Relaxed structures from a DFT study of the midpoint of the slip by 1/2[1-11] on (110) in a random bcc W0.75Mo0.25 alloy

They can include metastable forms and reference structures, such as a clean host or a free molecule. Learned potentials proposed many of the starting structures, and made any amorphous part.

The alloy (18 Mo and 54 W atoms), relaxed in r2SCAN with the slip held at 50% of its length:
72
Lattice="7.3093 -5.1684 0 1.8273 10.3369 0 -1.3705 0 13.6235" pbc="T T T"
W 6.861 -3.872 1.276
W 3.192 -1.292 1.262
W 5.935 -1.292 1.28
Mo 2.283 1.287 1.27
Mo 5.03 1.294 1.277
W 7.776 1.291 1.263
W 1.369 3.874 1.27
W 4.104 3.875 1.27
Mo 6.85 3.878 1.27
W 3.201 6.461 1.278
W 5.942 6.465 1.268
W 2.277 9.044 1.273
Mo 5.022 -2.584 3.512
W 1.374 -0.003 3.508
W 4.112 -0.001 3.511
W 6.854 0.007 3.509
W 0.456 2.585 3.518
W 3.198 2.583 3.509
Mo 5.94 2.586 3.504
W 2.284 5.167 3.51
W 5.023 5.165 3.509
W 7.764 5.172 3.506
Mo 4.111 7.75 3.512
W 1.371 7.753 3.512
W 6.851 -3.879 5.746
W 3.196 -1.295 5.747
W 5.941 -1.289 5.744
W 2.282 1.29 5.747
W 5.026 1.294 5.741
W 7.771 1.294 5.748
Mo 1.371 3.88 5.748
Mo 4.109 3.876 5.744
W 6.846 3.879 5.739
W 3.205 6.459 5.747
Mo 5.94 6.46 5.742
W 2.28 9.043 5.749
W 5.021 -2.588 7.98
W 1.372 -0.001 7.988
W 4.114 0.002 7.979
W 6.854 -0.001 7.985
W 0.455 2.582 7.982
W 3.199 2.589 7.982
W 5.943 2.586 7.982
Mo 2.284 5.17 7.986
W 5.021 5.171 7.977
W 7.765 5.163 7.983
Mo 1.373 7.75 7.985
Mo 4.11 7.753 7.983
W 3.196 -1.29 10.216
W 5.939 -1.293 10.219
W -0.455 1.289 10.219
Mo 2.286 1.294 10.218
W 5.024 1.294 10.218
W 1.374 3.876 10.217
W 4.114 3.884 10.216
W 6.854 3.875 10.22
W 0.457 6.458 10.221
Mo 3.194 6.463 10.218
W 5.937 6.461 10.215
Mo 2.282 9.039 10.219
W 1.376 -0.002 12.446
Mo 6.849 -0.004 12.448
W 5.024 -2.587 12.463
W 4.111 -0.001 12.465
W 0.461 2.586 12.457
W 3.2 2.587 12.459
W 5.936 2.581 12.456
Mo 2.289 5.175 12.455
W 5.023 5.171 12.456
W 7.765 5.166 12.463
Mo 1.362 7.752 12.461
W 4.114 7.755 12.451

The alloy (18 Mo and 54 W atoms), relaxed in r2SCAN with the slip held at 50% of its length:
72
Lattice="7.3093 -5.1684 0 1.8273 10.3369 0 0.4568 -1.2921 13.6229" pbc="T T T"
W 5.483 -3.87 1.078
W 1.825 -1.297 1.082
W 4.565 -1.301 1.08
W 7.312 -1.291 1.08
W 0.922 1.3 1.079
Mo 3.651 1.292 1.074
Mo 6.391 1.289 1.073
W 2.744 3.885 1.082
W 5.487 3.872 1.09
Mo 8.223 3.881 1.085
W 1.827 6.463 1.073
W 4.563 6.452 1.071
Mo 6.852 -3.876 3.516
W 3.198 -1.291 3.522
W 5.936 -1.292 3.519
W 2.286 1.289 3.517
W 5.027 1.285 3.513
Mo 7.767 1.296 3.512
W 1.371 3.88 3.515
W 4.111 3.873 3.523
W 6.847 3.876 3.527
W 3.198 6.465 3.507
Mo 5.939 6.456 3.514
W 2.287 9.049 3.517
W 8.676 2.584 5.748
W 5.024 -2.589 5.758
W 7.769 -2.581 5.754
W 1.367 -0.001 5.757
W 4.111 -0.002 5.758
W 6.855 0.003 5.751
Mo 3.199 2.586 5.756
Mo 5.936 2.583 5.755
W 2.288 5.171 5.759
W 5.029 5.17 5.756
Mo 7.765 5.169 5.753
W 4.109 7.75 5.761
W 6.848 -3.878 7.989
W 3.199 -1.294 7.996
W 5.94 -1.29 7.99
W 2.283 1.289 7.989
W 5.026 1.296 7.991
W 7.77 1.295 7.991
W 1.373 3.877 7.993
Mo 4.112 3.877 7.993
W 6.849 3.878 7.983
Mo 3.2 6.459 7.991
Mo 5.937 6.46 7.993
W 2.283 9.041 7.992
W 5.02 -2.581 10.227
W 7.766 -2.586 10.226
W 1.374 -0.004 10.229
Mo 4.113 0.003 10.231
W 6.853 0.002 10.23
W 3.199 2.584 10.224
W 5.942 2.589 10.226
W 8.681 2.584 10.231
W 2.285 5.168 10.231
Mo 5.024 5.169 10.226
W 7.763 5.168 10.227
Mo 4.111 7.748 10.231
W 6.849 -3.879 12.463
W 3.201 -1.29 12.462
W 5.942 -1.293 12.464
W 2.283 1.296 12.461
W 5.023 1.296 12.462
W 7.766 1.291 12.471
Mo 1.374 3.877 12.462
Mo 4.113 3.876 12.459
W 6.852 3.873 12.467
Mo 3.196 6.462 12.461
W 5.933 6.461 12.461
W 2.287 9.041 12.47

The alloy (18 Mo and 54 W atoms), relaxed in r2SCAN with the slip held at 50% of its length:
72
Lattice="7.3093 -5.1684 0 1.8273 10.3369 0 -0.4568 1.2921 13.6235" pbc="T T T"
W 4.566 -1.297 1.085
W 7.311 -1.291 1.086
W 0.919 1.295 1.083
Mo 3.657 1.292 1.083
Mo 6.393 1.295 1.087
W 2.744 3.877 1.082
W 5.488 3.874 1.088
Mo 8.225 3.875 1.088
W 1.822 6.464 1.085
W 4.565 6.46 1.086
W 7.308 6.463 1.09
W 3.651 9.041 1.082
Mo 6.399 -2.584 3.331
W 2.748 -0.003 3.314
W 5.489 -0.005 3.316
W 1.826 2.584 3.332
W 4.563 2.584 3.334
Mo 7.309 2.589 3.334
W 0.914 5.168 3.315
W 3.652 5.165 3.314
W 6.393 5.17 3.316
W 2.742 7.754 3.338
Mo 5.477 7.751 3.335
W 1.826 10.342 3.316
W 7.765 5.169 5.748
Mo 5.023 -2.582 5.775
W 1.37 -0.003 5.754
W 4.108 0.002 5.753
W 6.855 0.009 5.752
W 0.456 2.583 5.769
W 3.192 2.578 5.772
W 5.937 2.582 5.769
Mo 2.285 5.176 5.756
Mo 5.022 5.157 5.752
W 4.116 7.749 5.777
W 1.379 7.758 5.772
W 6.854 -3.882 8.001
Mo 3.192 -1.291 8.003
W 5.932 -1.294 7.997
W 2.287 1.288 8.007
W 5.028 1.292 8.002
W 7.771 1.292 8.003
W 1.368 3.877 7.998
W 4.109 3.882 8.002
W 6.855 3.88 8.001
Mo 3.201 6.459 8.003
W 5.939 6.459 7.99
Mo 2.285 9.046 8.004
W 5.022 -2.583 10.234
Mo 1.37 -0.004 10.24
W 4.108 0.003 10.237
W 6.853 -0.001 10.237
W 0.459 2.579 10.235
Mo 3.198 2.586 10.236
W 5.94 2.587 10.238
W 2.285 5.169 10.233
W 5.027 5.173 10.236
W 7.766 5.168 10.24
W 1.372 7.751 10.238
Mo 4.112 7.753 10.233
W 6.852 -3.879 12.478
W 3.195 -1.292 12.472
W 5.937 -1.295 12.474
W 2.286 1.294 12.472
W 5.029 1.292 12.475
Mo 7.768 1.293 12.473
W 1.369 3.878 12.471
W 4.111 3.88 12.472
W 6.855 3.874 12.478
Mo 3.197 6.462 12.472
W 5.936 6.458 12.476
Mo 2.285 9.045 12.473

The alloy (18 Mo and 54 W atoms), relaxed in r2SCAN with the slip held at 50% of its length:
72
Lattice="7.3093 -5.1684 0 1.8273 10.3369 0 1.3705 0 13.6233" pbc="T T T"
W 4.564 -1.293 1.096
W 7.309 -1.289 1.098
W 0.919 1.295 1.095
Mo 3.656 1.293 1.096
Mo 6.394 1.291 1.097
W 2.744 3.878 1.094
W 5.485 3.875 1.099
Mo 8.222 3.878 1.098
W 1.825 6.463 1.091
W 4.569 6.457 1.097
W 7.311 6.459 1.1
W 3.651 9.042 1.091
Mo 6.392 -2.583 3.331
W 2.742 -0.002 3.328
W 5.482 -0.001 3.331
W 8.225 0.005 3.327
W 1.828 2.585 3.334
W 4.569 2.582 3.331
Mo 7.312 2.587 3.328
W 3.653 5.167 3.333
W 6.393 5.166 3.342
W 9.135 5.172 3.329
Mo 5.482 7.75 3.332
W 2.742 7.753 3.33
W 4.568 -1.287 5.577
W 7.31 -1.289 5.562
W 0.912 1.291 5.567
W 3.653 1.286 5.577
W 6.4 1.298 5.563
Mo 2.739 3.872 5.572
Mo 5.478 3.873 5.564
W 8.217 3.875 5.572
W 1.837 6.459 5.578
W 4.572 6.46 5.568
Mo 7.309 6.465 5.573
W 3.65 9.043 5.568
Mo 5.033 -2.576 8.015
W 7.763 -2.581 8.004
W 1.363 -0.006 8.002
W 4.114 -0.003 8.016
W 6.862 0.006 7.999
W 3.189 2.573 8.014
W 5.932 2.582 8.001
W 8.68 2.586 8.009
W 2.293 5.167 8.014
Mo 5.024 5.173 8.009
W 7.765 5.169 8.007
Mo 4.109 7.751 8.005
W 6.851 -3.876 10.248
Mo 3.195 -1.298 10.247
W 5.937 -1.288 10.246
W 8.679 -1.291 10.248
W 2.283 1.287 10.25
Mo 5.027 1.293 10.248
W 7.767 1.295 10.249
W 4.115 3.875 10.242
W 6.852 3.882 10.243
W 3.199 6.459 10.248
Mo 5.938 6.464 10.241
W 9.595 3.874 10.25
W 5.023 -2.582 12.48
W 7.762 -2.587 12.486
W 1.371 -0.006 12.486
W 4.115 0.003 12.479
W 6.857 0.001 12.485
W 3.195 2.586 12.48
W 5.938 2.589 12.48
W 8.681 2.582 12.486
Mo 2.286 5.167 12.482
Mo 5.024 5.17 12.478
W 7.763 5.167 12.484
Mo 4.113 7.751 12.479

The alloy (18 Mo and 54 W atoms), relaxed in r2SCAN with the slip held at 50% of its length:
72
Lattice="7.3093 -5.1684 0 1.8273 10.3369 0 -1.3705 0 13.6231" pbc="T T T"
W 5.484 -3.878 1.109
W 1.823 -1.294 1.099
W 4.563 -1.293 1.104
W 7.308 -1.289 1.108
W 0.92 1.294 1.103
Mo 3.657 1.293 1.103
Mo 6.394 1.292 1.106
W 2.743 3.877 1.103
W 5.486 3.877 1.106
Mo 8.224 3.876 1.106
W 1.825 6.461 1.1
W 4.567 6.459 1.104
Mo 3.654 -2.586 3.341
Mo 6.396 -2.583 3.341
W 0 0.001 3.338
W 2.741 -0.002 3.34
W 5.483 -0.002 3.342
W 1.826 2.586 3.345
W 4.569 2.582 3.342
Mo 7.31 2.585 3.339
W 0.915 5.174 3.339
W 3.654 5.167 3.344
W 6.392 5.167 3.346
W 2.743 7.752 3.343
Mo 5.482 -3.875 5.574
W 1.822 -1.294 5.579
W 4.567 -1.296 5.577
W 7.311 -1.29 5.573
W 0.912 1.289 5.579
W 3.653 1.291 5.576
W 6.398 1.294 5.572
Mo 2.741 3.879 5.58
Mo 5.48 3.877 5.576
W 8.216 3.878 5.572
W 1.833 6.46 5.583
W 4.574 6.46 5.583
Mo 3.652 -2.58 7.813
W 6.397 -2.589 7.814
W -0.003 -0.002 7.817
W 2.743 0.002 7.816
W 5.483 0.003 7.814
W 1.826 2.583 7.815
W 4.574 2.591 7.814
W 7.317 2.583 7.817
W 0.907 5.162 7.82
Mo 3.654 5.163 7.816
W 6.395 5.173 7.813
Mo 2.739 7.751 7.816
W 4.119 3.878 10.248
W 5.935 6.462 10.25
W 3.199 -1.282 10.255
W 5.932 -1.291 10.252
W -0.463 1.288 10.251
Mo 2.284 1.295 10.259
W 5.027 1.296 10.255
W 1.369 3.873 10.253
W 6.855 3.874 10.25
W 0.453 6.453 10.257
Mo 3.2 6.46 10.254
Mo 2.291 9.042 10.257
W 5.021 -2.587 12.495
W 1.373 0.003 12.49
W 4.117 0.002 12.497
Mo 6.855 -0.001 12.496
W 0.452 2.585 12.491
W 3.196 2.588 12.491
W 5.941 2.583 12.495
Mo 2.285 5.17 12.487
W 5.023 5.166 12.493
W 7.765 5.163 12.494
Mo 1.372 7.753 12.488
W 4.11 7.754 12.488

The alloy (18 Mo and 54 W atoms), relaxed in r2SCAN with the slip held at 50% of its length:
72
Lattice="7.3093 -5.1684 0 1.8273 10.3369 0 0.4568 -1.2921 13.6232" pbc="T T T"
W 5.484 -3.878 1.118
W 1.823 -1.295 1.107
W 4.564 -1.292 1.114
W 7.306 -1.289 1.115
W 0.92 1.293 1.113
Mo 3.659 1.294 1.117
Mo 6.396 1.29 1.116
W 2.74 3.879 1.115
W 5.484 3.879 1.117
Mo 8.223 3.878 1.117
W 1.825 6.46 1.108
W 4.569 6.458 1.114
W 7.311 -5.166 3.346
Mo 3.653 -2.586 3.348
Mo 6.395 -2.585 3.348
W 2.741 -0.001 3.349
W 8.223 0.006 3.35
Mo 7.309 2.586 3.345
W 2.742 7.753 3.349
W 5.484 -0.003 3.351
W 1.826 2.587 3.354
W 4.571 2.582 3.35
W 3.654 5.167 3.352
W 6.393 5.166 3.355
Mo 5.482 -3.875 5.584
W 1.825 -1.295 5.588
W 4.566 -1.293 5.59
W 7.312 -1.289 5.586
W 0.911 1.288 5.587
W 3.653 1.29 5.586
W 6.397 1.294 5.586
Mo 2.743 3.877 5.59
Mo 5.478 3.877 5.588
W 8.217 3.876 5.582
W 1.832 6.461 5.59
W 4.575 6.461 5.589
W 7.307 -5.173 7.82
Mo 3.653 -2.586 7.822
W 6.391 -2.587 7.818
W 2.742 0 7.828
W 5.483 0.004 7.819
W 8.224 -0.001 7.826
W 1.828 2.581 7.819
W 4.571 2.587 7.826
W 7.313 2.585 7.824
Mo 3.653 5.172 7.825
W 6.392 5.17 7.815
Mo 2.744 7.751 7.826
W 5.48 -3.875 10.064
Mo 1.827 -1.29 10.056
W 4.562 -1.291 10.059
W 7.305 -1.302 10.055
W 0.915 1.289 10.064
Mo 3.656 1.3 10.064
W 6.398 1.293 10.074
W 2.741 3.874 10.052
W 5.482 3.888 10.056
W 8.226 3.879 10.062
W 1.829 6.452 10.07
Mo 4.571 6.459 10.058
W 6.851 -3.884 12.503
W 3.206 -1.283 12.497
W 5.943 -1.287 12.495
W 2.279 1.292 12.502
W 5.026 1.299 12.508
W 7.765 1.296 12.508
Mo 1.367 3.871 12.494
Mo 4.11 3.871 12.493
W 6.851 3.877 12.493
Mo 3.196 6.457 12.503
W 5.939 6.467 12.499
W 2.285 9.034 12.496
